Relaxed structures from a DFT study of P on Si's site next to a vacancy of C in SiC (P63mc); 4H polytype, on the C site with 4 Si at 1.88 to 1.90 Å and the Si site with 4 C at 1.89 to 1.90 Å

They can include metastable forms, forms that only their symmetry keeps from distorting, and reference structures, such as a clean host or a free molecule. Many lattices were held, and may come from another functional. Learned potentials proposed many of the starting structures, and made any amorphous part.

A supercell with the defect (79 C, 1 P and 79 Si atoms, charge +1), relaxed in r2SCAN:
159
Lattice="-6.1558 10.6622 0 7.6948 -2.6655 -10.0772 -12.3116 -5.3311 0" pbc="T T T"
Si 0.005 -5.333 -10.071
Si 1.553 -2.672 -10.071
Si 4.605 -2.684 -10.074
Si -6.15 0.022 -10.075
Si -3.078 0.002 -10.071
Si 0 0.013 -10.071
Si -7.672 2.659 -10.076
Si 1.517 2.66 -10.071
Si -0.004 5.327 -10.068
Si 3.076 5.331 -10.076
Si -4.585 2.682 -9.99
Si -1.563 2.673 -9.986
Si -3.081 5.304 -9.988
C -6.158 -5.335 -8.201
C -3.074 -5.333 -8.2
C -7.698 -2.661 -8.198
C -4.617 -2.663 -8.2
C -1.536 -2.664 -8.194
C 1.541 -2.671 -8.187
C 4.615 -2.675 -8.192
C -9.233 0.001 -8.19
C -6.153 0.007 -8.191
C -3.077 0.004 -8.186
C -0.004 0.003 -8.187
C 3.074 0 -8.194
C -10.77 2.662 -8.197
C -7.685 2.665 -8.192
C 1.531 2.667 -8.187
C -6.15 5.33 -8.186
C -0.003 5.328 -8.182
C -4.615 2.666 -8.135
C -1.539 2.664 -8.133
C -3.078 5.33 -8.134
Si -4.616 -6.223 -7.578
Si -6.159 -3.554 -7.579
Si -3.076 -3.554 -7.576
Si -0.002 -3.554 -7.555
Si -7.695 -0.888 -7.562
Si -4.617 -0.887 -7.564
Si -1.54 -0.891 -7.555
Si 1.538 -0.888 -7.558
Si 4.613 -0.891 -7.571
Si -9.232 1.777 -7.561
Si 3.077 1.778 -7.563
Si -7.692 4.441 -7.564
Si 1.54 4.444 -7.553
Si 0.003 7.108 -7.557
Si -6.164 1.772 -7.538
Si -3.079 1.766 -7.518
Si 0.009 1.771 -7.536
Si -4.625 4.447 -7.517
Si -1.531 4.446 -7.517
Si -3.077 7.118 -7.538
C -7.7 -6.223 -5.682
C -9.234 -3.554 -5.668
C -6.16 -3.553 -5.691
C -3.075 -3.553 -5.688
C -10.773 -0.889 -5.661
C -7.695 -0.888 -5.667
C -4.618 -0.884 -5.675
C -1.539 -0.889 -5.661
C 1.539 -0.888 -5.663
C -12.312 1.777 -5.663
C -9.234 1.777 -5.667
C -10.773 4.438 -5.69
C -7.691 4.439 -5.675
C -6.156 7.108 -5.661
C -6.161 1.775 -5.648
C -3.08 1.773 -5.637
C 0.003 1.774 -5.649
C -4.621 4.444 -5.636
C -1.539 4.443 -5.638
C -3.078 7.113 -5.649
Si -6.156 -5.332 -5.092
Si -7.693 -2.667 -5.052
Si -4.618 -2.668 -5.089
Si -9.236 5.331 -5.088
Si -10.769 -2.665 -5.036
Si -1.541 -2.667 -5.046
Si -12.308 0.002 -5.03
Si -9.233 0 -5.042
Si -6.156 -0.005 -5.038
Si -3.08 -0.009 -5.033
Si 0.002 -0.003 -5.034
Si 3.083 0.001 -5.047
Si -13.846 2.671 -5.04
Si -10.772 2.667 -5.05
Si -7.7 2.668 -5.038
Si -4.621 2.663 -5.023
Si -1.537 2.662 -5.023
Si -6.164 5.333 -5.033
Si -3.079 5.336 -5.022
Si -4.618 8 -5.035
C -9.214 -5.33 -3.153
C -7.689 -2.669 -3.158
C -4.617 -2.698 -3.212
C -9.232 0 -3.152
C -10.772 2.669 -3.156
C -12.286 5.344 -3.217
C -9.261 5.344 -3.211
C -7.7 7.992 -3.153
C -10.768 -2.667 -3.149
C -12.31 0.001 -3.145
C -6.151 -0.014 -3.146
C -3.085 -0.021 -3.143
C 0.005 -0.005 -3.147
C -13.839 2.681 -3.149
C -7.704 2.674 -3.146
C -4.622 2.663 -3.138
C -1.541 2.658 -3.14
C -6.177 5.333 -3.143
C -3.082 5.336 -3.139
C -4.617 7.998 -3.147
P -10.776 6.216 -2.584
Si -10.761 -4.445 -2.522
Si -7.669 -4.44 -2.532
Si -12.31 -1.781 -2.518
Si -9.228 -1.779 -2.523
Si -6.148 -1.8 -2.53
Si -3.087 -1.804 -2.527
Si -13.846 0.897 -2.518
Si -10.77 0.89 -2.521
Si -7.695 0.886 -2.522
Si -4.617 0.882 -2.516
Si -1.539 0.875 -2.518
Si -15.385 3.556 -2.521
Si -12.295 3.572 -2.53
Si -9.248 3.569 -2.529
Si -6.162 3.555 -2.516
Si -3.078 3.554 -2.515
Si -7.721 6.222 -2.525
Si -4.627 6.222 -2.516
Si -6.157 8.881 -2.519
C -10.751 -4.447 -0.628
C -12.31 -1.782 -0.627
C -9.223 -1.78 -0.627
C -6.131 -1.827 -0.627
C -13.845 0.907 -0.626
C -10.77 0.894 -0.626
C -7.692 0.888 -0.625
C -4.614 0.882 -0.623
C -1.542 0.867 -0.625
C -15.384 3.556 -0.627
C -12.275 3.603 -0.626
C -9.266 3.595 -0.627
C -6.163 3.556 -0.623
C -3.078 3.557 -0.624
C -13.786 6.225 -0.629
C -7.757 6.223 -0.624
C -4.638 6.221 -0.624
C -9.26 8.827 -0.626
C -6.162 8.877 -0.624
Si -10.767 -2.668 -0.007
Si -12.312 0 -0.006
Si -9.232 0 -0.001
Si -4.618 2.668 -0.001
Si -1.542 2.657 -0.007
Si -3.084 5.339 -0.004
Si -6.148 10.654 -0.004
